Relaxed structures from a DFT study of S substituting for Al at the coincidence interface of NiAl(110) with bcc Ta(110)

They can include metastable forms and reference structures, such as a clean host or a free molecule. Learned potentials proposed many of the starting structures, and made any amorphous part.

A slab (Al47Ni48STa36), relaxed in r2SCAN with the first 21 atoms held:
132
Lattice="8.5906 0 0 2.8635 8.0993 0 0 0 36.48" pbc="T T F"
Ta 1.503 1.775 13.38
Ta 4.367 1.775 13.38
Ta 7.23 1.775 13.38
Ta 3.086 4.408 13.448
Ta 5.95 4.408 13.448
Ta 8.814 4.408 13.448
Ta 4.67 7.041 13.38
Ta 7.533 7.041 13.38
Ta 10.397 7.041 13.38
Ni 1.654 0.359 15.676
Ni 4.518 0.359 15.676
Ni 7.381 0.359 15.676
Al 3.048 2.416 15.734
Al 5.911 2.416 15.734
Al 8.775 2.416 15.734
Ni 1.654 4.408 15.704
Ni 4.518 4.408 15.704
Ni 7.382 4.408 15.704
Al 3.125 6.4 15.734
Al 5.989 6.4 15.734
Al 8.852 6.4 15.734
S 1.185 1.701 4.824
Ta 3.064 0.37 6.447
Ta 7.883 3.04 6.445
Ta 0.157 0.27 6.474
Ta 5.92 0.357 6.497
Ta 2.195 3.142 6.471
Ta 5.026 3.053 6.497
Ta 4.069 5.748 6.525
Ta 6.904 5.768 6.475
Ta 9.742 5.79 6.526
Ta 1.19 1.708 8.723
Ta 4.052 1.706 8.723
Ta 6.917 1.709 8.722
Ta 5.956 4.411 8.719
Ta 8.807 4.409 8.72
Ta 4.987 7.115 8.735
Ta 7.838 7.112 8.735
Ta 3.1 4.42 8.767
Ta 10.693 7.102 8.783
Ta 2.169 3.072 11.048
Ta 5.028 3.08 11.043
Ta 7.894 3.078 11.039
Ta 6.87 5.737 11.046
Ta 0.222 0.364 11.097
Ta 3.086 0.359 11.09
Ta 5.952 0.359 11.094
Ta 4.007 5.75 11.053
Ta 9.73 5.73 11.054
Al 0.223 0.358 17.727
Al 3.087 0.359 17.727
Al 5.95 0.358 17.727
Ni 1.644 2.36 17.748
Ni 4.509 2.361 17.746
Ni 7.372 2.361 17.747
Ni 4.528 6.457 17.747
Ni 7.392 6.456 17.748
Ni 10.255 6.455 17.746
Al 3.086 4.408 17.75
Al 5.95 4.408 17.75
Al 8.814 4.408 17.75
Ni 1.655 0.359 19.764
Ni 4.519 0.359 19.763
Ni 7.38 0.359 19.762
Al 3.085 2.385 19.77
Al 5.947 2.385 19.771
Al 8.81 2.385 19.771
Ni 1.654 4.408 19.779
Ni 4.519 4.409 19.779
Ni 7.382 4.409 19.78
Al 3.088 6.433 19.77
Al 5.953 6.433 19.771
Al 8.817 6.432 19.771
Al 0.222 0.361 21.79
Al 3.087 0.359 21.79
Al 5.95 0.36 21.791
Ni 1.655 2.379 21.791
Ni 4.517 2.381 21.795
Ni 7.381 2.385 21.793
Al 3.087 4.409 21.803
Al 5.948 4.41 21.805
Al 8.816 4.409 21.805
Ni 4.518 6.44 21.791
Ni 7.382 6.434 21.793
Ni 10.246 6.438 21.795
Ni 1.655 0.36 23.808
Ni 4.516 0.354 23.81
Ni 7.384 0.366 23.81
Al 3.087 2.384 23.822
Al 5.943 2.386 23.823
Al 8.82 2.389 23.821
Ni 1.663 4.411 23.837
Ni 4.51 4.409 23.837
Ni 7.382 4.41 23.832
Al 3.086 6.436 23.822
Al 5.944 6.431 23.821
Al 8.821 6.434 23.822
Al 0.222 0.366 25.831
Al 3.087 0.355 25.831
Al 5.95 0.36 25.824
Ni 7.381 2.4 25.836
Ni 7.383 6.421 25.836
Ni 1.672 2.388 25.863
Ni 4.501 2.381 25.874
Al 3.086 4.41 25.872
Al 5.929 4.41 25.855
Al 8.834 4.411 25.855
Ni 4.501 6.432 25.863
Ni 10.262 6.44 25.874
Ni 1.655 0.361 27.82
Ni 4.52 0.362 27.83
Ni 7.38 0.359 27.83
Al 5.961 2.383 27.849
Al 8.805 2.382 27.846
Ni 7.382 4.41 27.826
Al 5.959 6.438 27.846
Al 8.802 6.437 27.849
Al 3.082 2.4 27.924
Ni 1.67 4.413 27.91
Ni 4.503 4.407 27.91
Al 3.091 6.42 27.924
Ni 1.549 2.348 29.766
Ni 4.617 2.361 29.765
Ni 7.385 2.38 29.776
Ni 7.379 6.441 29.776
Ni 4.624 6.473 29.766
Ni 10.146 6.46 29.765
Al 0.216 0.339 29.949
Al 3.094 0.383 29.949
Al 5.97 4.413 29.949
Al 8.793 4.408 29.949
Al 5.95 0.361 29.972

A slab (Al47Ni48STa36), relaxed in r2SCAN with the first 21 atoms held:
132
Lattice="8.5906 0 0 2.8635 8.0993 0 0 0 36.48" pbc="T T F"
Ta 1.503 1.775 13.38
Ta 4.367 1.775 13.38
Ta 7.23 1.775 13.38
Ta 3.086 4.408 13.448
Ta 5.95 4.408 13.448
Ta 8.814 4.408 13.448
Ta 4.67 7.041 13.38
Ta 7.533 7.041 13.38
Ta 10.397 7.041 13.38
Ni 1.654 0.359 15.676
Ni 4.518 0.359 15.676
Ni 7.381 0.359 15.676
Al 3.048 2.416 15.734
Al 5.911 2.416 15.734
Al 8.775 2.416 15.734
Ni 1.654 4.408 15.704
Ni 4.518 4.408 15.704
Ni 7.382 4.408 15.704
Al 3.125 6.4 15.734
Al 5.989 6.4 15.734
Al 8.852 6.4 15.734
Ta 0.223 0.359 6.505
Ta 3.086 0.359 6.505
Ta 5.95 0.359 6.505
Ta 2.13 3.047 6.504
Ta 4.994 3.047 6.504
Ta 7.857 3.047 6.504
Ta 4.043 5.769 6.504
Ta 6.906 5.769 6.504
Ta 9.77 5.769 6.504
Ta 1.19 1.706 8.745
Ta 4.053 1.706 8.745
Ta 6.917 1.706 8.745
Ta 3.086 4.408 8.727
Ta 5.95 4.408 8.726
Ta 8.813 4.408 8.727
Ta 4.983 7.111 8.745
Ta 7.846 7.111 8.745
Ta 10.71 7.111 8.745
Ta 2.167 3.079 11.049
Ta 5.031 3.079 11.049
Ta 7.894 3.079 11.049
Ta 4.006 5.737 11.049
Ta 6.869 5.737 11.049
Ta 9.733 5.737 11.049
Ta 0.223 0.358 11.101
Ta 3.086 0.359 11.101
Ta 5.95 0.359 11.101
Al 0.223 0.358 17.728
Al 3.086 0.359 17.728
Al 5.95 0.359 17.727
Ni 1.645 2.36 17.749
Ni 4.508 2.362 17.747
Ni 7.372 2.361 17.749
Al 3.087 4.408 17.749
Al 5.95 4.408 17.75
Al 8.813 4.407 17.749
Ni 4.528 6.457 17.745
Ni 7.392 6.456 17.746
Ni 10.255 6.455 17.745
Ni 1.655 0.357 19.767
Ni 4.519 0.358 19.763
Ni 7.38 0.356 19.766
Al 3.084 2.383 19.773
Al 5.948 2.383 19.774
Al 8.81 2.382 19.774
Ni 1.654 4.406 19.776
Ni 4.518 4.406 19.778
Ni 7.382 4.408 19.778
Al 3.088 6.431 19.768
Al 5.953 6.431 19.768
Al 8.817 6.431 19.769
Al 0.221 0.359 21.794
Al 3.087 0.358 21.791
Al 5.951 0.358 21.794
Ni 1.654 2.378 21.797
Ni 4.519 2.377 21.8
Ni 7.381 2.379 21.799
Al 3.087 4.407 21.799
Al 5.95 4.406 21.803
Al 8.812 4.405 21.802
Ni 4.519 6.437 21.784
Ni 7.383 6.433 21.789
Ni 10.245 6.434 21.789
Ni 1.655 0.36 23.812
Ni 4.515 0.357 23.808
Ni 7.384 0.362 23.823
Al 3.088 2.385 23.827
Al 5.946 2.384 23.832
Al 8.816 2.386 23.829
Ni 1.659 4.412 23.823
Ni 4.516 4.411 23.829
Ni 7.38 4.407 23.838
Al 3.09 6.435 23.813
Al 5.945 6.432 23.814
Al 8.816 6.434 23.815
Al 0.235 0.365 25.84
Al 3.088 0.355 25.838
Al 5.936 0.363 25.834
Al 8.835 4.405 25.848
Ni 7.377 6.424 25.829
Ni 10.257 6.443 25.842
Ni 1.674 2.385 25.866
Ni 4.497 2.383 25.883
Ni 7.384 2.393 25.871
Al 3.084 4.409 25.856
Al 5.932 4.4 25.852
Ni 4.511 6.432 25.854
Ni 7.38 0.361 27.812
Ni 7.393 4.4 27.826
Al 5.955 6.411 27.842
Al 8.813 6.431 27.823
Ni 1.681 0.345 27.857
Ni 4.49 0.343 27.873
Al 3.082 2.388 27.939
Al 5.938 2.378 27.875
Al 8.831 2.375 27.87
Ni 1.67 4.408 27.887
Ni 4.497 4.401 27.885
Al 3.078 6.411 27.881
Ni 4.556 6.405 29.733
Ni 7.413 6.404 29.748
Ni 10.163 6.438 29.745
Ni 7.387 2.362 29.766
Al 0.207 0.322 29.914
Al 5.962 0.343 29.934
Ni 1.577 2.378 29.883
Ni 4.594 2.398 29.885
Al 5.973 4.403 29.932
Al 8.808 4.392 29.944
Al 3.084 0.22 30.032
S 3.089 1.989 31.443

A slab (Al47Ni48STa36), relaxed in r2SCAN with the first 21 atoms held:
132
Lattice="8.5906 0 0 2.8635 8.0993 0 0 0 36.48" pbc="T T F"
Ta 1.503 1.775 13.38
Ta 4.367 1.775 13.38
Ta 7.23 1.775 13.38
Ta 3.086 4.408 13.448
Ta 5.95 4.408 13.448
Ta 8.814 4.408 13.448
Ta 4.67 7.041 13.38
Ta 7.533 7.041 13.38
Ta 10.397 7.041 13.38
Ni 1.654 0.359 15.676
Ni 4.518 0.359 15.676
Ni 7.381 0.359 15.676
Al 3.048 2.416 15.734
Al 5.911 2.416 15.734
Al 8.775 2.416 15.734
Ni 1.654 4.408 15.704
Ni 4.518 4.408 15.704
Ni 7.382 4.408 15.704
Al 3.125 6.4 15.734
Al 5.989 6.4 15.734
Al 8.852 6.4 15.734
Ta 0.223 0.358 6.506
Ta 3.086 0.358 6.506
Ta 5.95 0.358 6.506
Ta 2.13 3.047 6.504
Ta 4.994 3.047 6.504
Ta 7.857 3.047 6.504
Ta 4.042 5.769 6.504
Ta 6.906 5.769 6.504
Ta 9.77 5.769 6.504
Ta 1.19 1.705 8.745
Ta 4.053 1.705 8.745
Ta 6.917 1.705 8.745
Ta 3.086 4.408 8.727
Ta 5.95 4.408 8.727
Ta 8.814 4.408 8.727
Ta 4.983 7.111 8.745
Ta 7.846 7.111 8.745
Ta 10.71 7.111 8.745
Ta 2.167 3.079 11.049
Ta 5.03 3.079 11.049
Ta 7.894 3.079 11.049
Ta 4.006 5.737 11.049
Ta 6.869 5.737 11.049
Ta 9.733 5.737 11.049
Ta 0.223 0.358 11.101
Ta 3.086 0.358 11.101
Ta 5.95 0.358 11.101
Al 0.223 0.358 17.727
Al 3.087 0.358 17.728
Al 5.95 0.358 17.728
Ni 1.645 2.361 17.745
Ni 4.508 2.36 17.746
Ni 7.371 2.361 17.747
Al 3.087 4.408 17.749
Al 8.813 4.408 17.749
Ni 4.529 6.455 17.747
Ni 7.392 6.455 17.745
Ni 10.255 6.456 17.745
Al 5.95 4.408 17.75
Ni 1.656 0.358 19.764
Ni 4.519 0.358 19.766
Ni 7.381 0.357 19.763
Al 3.084 2.384 19.772
Al 5.947 2.384 19.772
Al 8.812 2.383 19.77
Ni 1.655 4.408 19.774
Ni 4.518 4.41 19.779
Ni 7.384 4.405 19.778
Al 3.088 6.433 19.771
Al 5.955 6.432 19.772
Al 8.816 6.432 19.771
Al 0.222 0.357 21.79
Al 3.088 0.356 21.792
Al 5.951 0.361 21.792
Ni 1.654 2.374 21.798
Ni 4.516 2.385 21.798
Ni 7.385 2.381 21.793
Al 3.08 4.407 21.801
Al 5.952 4.409 21.8
Al 8.819 4.408 21.801
Ni 4.517 6.433 21.793
Ni 7.387 6.436 21.797
Ni 10.245 6.438 21.796
Ni 1.648 0.345 23.811
Ni 4.521 0.361 23.816
Ni 7.384 0.368 23.814
Al 3.077 2.38 23.823
Al 5.956 2.387 23.817
Al 8.819 2.385 23.825
Ni 1.652 4.406 23.846
Ni 4.51 4.402 23.82
Ni 7.393 4.415 23.826
Al 3.077 6.43 23.821
Al 5.955 6.43 23.814
Al 8.82 6.436 23.826
Al 0.219 0.361 25.846
Al 3.082 0.356 25.831
Al 5.954 0.356 25.841
Ni 4.518 2.377 25.831
Ni 7.394 2.394 25.846
Al 5.947 4.406 25.833
Ni 4.517 6.428 25.816
Ni 1.648 2.384 25.872
Al 3.082 4.408 25.865
Al 8.835 4.409 25.878
Ni 7.39 6.425 25.852
Ni 10.242 6.436 25.875
Ni 4.505 0.336 27.84
Al 5.938 2.365 27.834
Ni 4.542 4.407 27.842
Ni 7.369 4.407 27.843
Al 5.921 6.441 27.835
Ni 7.371 0.326 27.877
Ni 1.655 0.411 27.854
Al 3.116 2.39 27.857
Al 8.796 2.392 27.9
Ni 1.704 4.412 27.938
Al 3.12 6.441 27.85
Al 8.805 6.419 27.901
Ni 4.556 2.34 29.763
Ni 7.279 2.357 29.773
Ni 1.728 2.454 29.796
Ni 7.28 6.439 29.762
Ni 10.328 6.382 29.794
Ni 4.53 6.47 29.767
Al 0.225 0.405 29.937
Al 5.931 0.31 29.957
Al 3.065 0.359 29.957
Al 5.885 4.407 29.953
Al 8.59 4.405 29.994
S 2.141 4.42 30.731

A slab (Al47Ni48STa36), relaxed in r2SCAN with the first 21 atoms held:
132
Lattice="8.5906 0 0 2.8635 8.0993 0 0 0 36.48" pbc="T T F"
Ta 1.503 1.775 13.38
Ta 4.367 1.775 13.38
Ta 7.23 1.775 13.38
Ta 3.086 4.408 13.448
Ta 5.95 4.408 13.448
Ta 8.814 4.408 13.448
Ta 4.67 7.041 13.38
Ta 7.533 7.041 13.38
Ta 10.397 7.041 13.38
Ni 1.654 0.359 15.676
Ni 4.518 0.359 15.676
Ni 7.381 0.359 15.676
Al 3.048 2.416 15.734
Al 5.911 2.416 15.734
Al 8.775 2.416 15.734
Ni 1.654 4.408 15.704
Ni 4.518 4.408 15.704
Ni 7.382 4.408 15.704
Al 3.125 6.4 15.734
Al 5.989 6.4 15.734
Al 8.852 6.4 15.734
Ta 0.223 0.359 6.505
Ta 3.086 0.359 6.505
Ta 5.95 0.359 6.505
Ta 2.13 3.047 6.504
Ta 4.994 3.047 6.504
Ta 7.857 3.047 6.504
Ta 4.042 5.769 6.504
Ta 6.906 5.769 6.504
Ta 9.77 5.769 6.504
Ta 1.19 1.706 8.745
Ta 4.053 1.706 8.745
Ta 6.917 1.706 8.745
Ta 3.086 4.408 8.727
Ta 5.95 4.408 8.727
Ta 8.813 4.408 8.727
Ta 4.983 7.111 8.745
Ta 7.846 7.111 8.745
Ta 10.71 7.111 8.745
Ta 2.167 3.079 11.049
Ta 5.03 3.079 11.049
Ta 7.894 3.079 11.049
Ta 4.006 5.737 11.049
Ta 6.869 5.737 11.049
Ta 9.733 5.737 11.049
Ta 0.223 0.358 11.101
Ta 3.086 0.359 11.101
Ta 5.95 0.358 11.101
Al 0.224 0.358 17.727
Al 3.086 0.359 17.727
Al 5.95 0.359 17.727
Ni 1.644 2.361 17.746
Ni 4.508 2.361 17.744
Ni 7.372 2.361 17.746
Ni 4.529 6.455 17.746
Ni 7.392 6.456 17.746
Ni 10.255 6.456 17.744
Al 3.087 4.408 17.751
Al 5.95 4.408 17.751
Al 8.813 4.408 17.751
Ni 1.655 0.359 19.763
Ni 4.519 0.361 19.76
Ni 7.381 0.357 19.76
Al 3.084 2.385 19.772
Al 5.947 2.385 19.771
Al 8.811 2.384 19.771
Ni 1.654 4.407 19.779
Ni 4.519 4.41 19.779
Ni 7.382 4.409 19.782
Al 3.089 6.432 19.771
Al 5.953 6.433 19.771
Al 8.817 6.432 19.771
Al 0.221 0.358 21.787
Al 3.089 0.36 21.787
Al 5.95 0.359 21.786
Ni 1.653 2.378 21.797
Ni 4.52 2.383 21.797
Ni 7.381 2.38 21.797
Al 3.087 4.409 21.805
Al 5.95 4.41 21.805
Al 8.814 4.408 21.805
Ni 4.521 6.439 21.797
Ni 7.383 6.438 21.797
Ni 10.244 6.435 21.797
Ni 1.655 0.359 23.802
Ni 4.522 0.354 23.806
Ni 7.379 0.365 23.806
Al 3.088 2.384 23.819
Al 5.95 2.387 23.823
Al 8.812 2.388 23.821
Ni 1.654 4.409 23.841
Ni 4.52 4.409 23.841
Ni 7.382 4.409 23.839
Al 3.085 6.434 23.819
Al 5.952 6.429 23.822
Al 8.814 6.431 23.823
Al 3.094 0.34 25.823
Al 0.216 0.378 25.823
Al 5.95 0.359 25.839
Ni 1.656 2.383 25.84
Ni 4.522 2.374 25.848
Ni 4.518 6.435 25.84
Ni 10.242 6.444 25.848
Ni 7.379 2.408 25.857
Al 3.087 4.409 25.857
Al 5.925 4.409 25.876
Al 8.84 4.409 25.876
Ni 7.386 6.41 25.857
Ni 1.655 0.359 27.826
Al 3.093 2.312 27.811
Ni 7.383 4.409 27.837
Al 3.081 6.506 27.811
Ni 4.525 0.336 27.854
Ni 7.376 0.384 27.854
Al 5.935 2.391 27.887
Al 8.825 2.396 27.885
Al 5.94 6.422 27.885
Al 8.83 6.428 27.887
Ni 1.747 4.408 27.974
Ni 4.426 4.411 27.973
Ni 1.73 2.44 29.79
Ni 4.458 2.436 29.798
Ni 7.371 2.377 29.788
Ni 4.443 6.378 29.789
Ni 7.394 6.441 29.788
Ni 10.306 6.383 29.798
Al 3.068 0.314 29.947
Al 0.242 0.405 29.947
S 3.091 4.409 29.915
Al 5.95 0.36 29.958
Al 6.026 4.414 29.955
Al 8.739 4.404 29.955
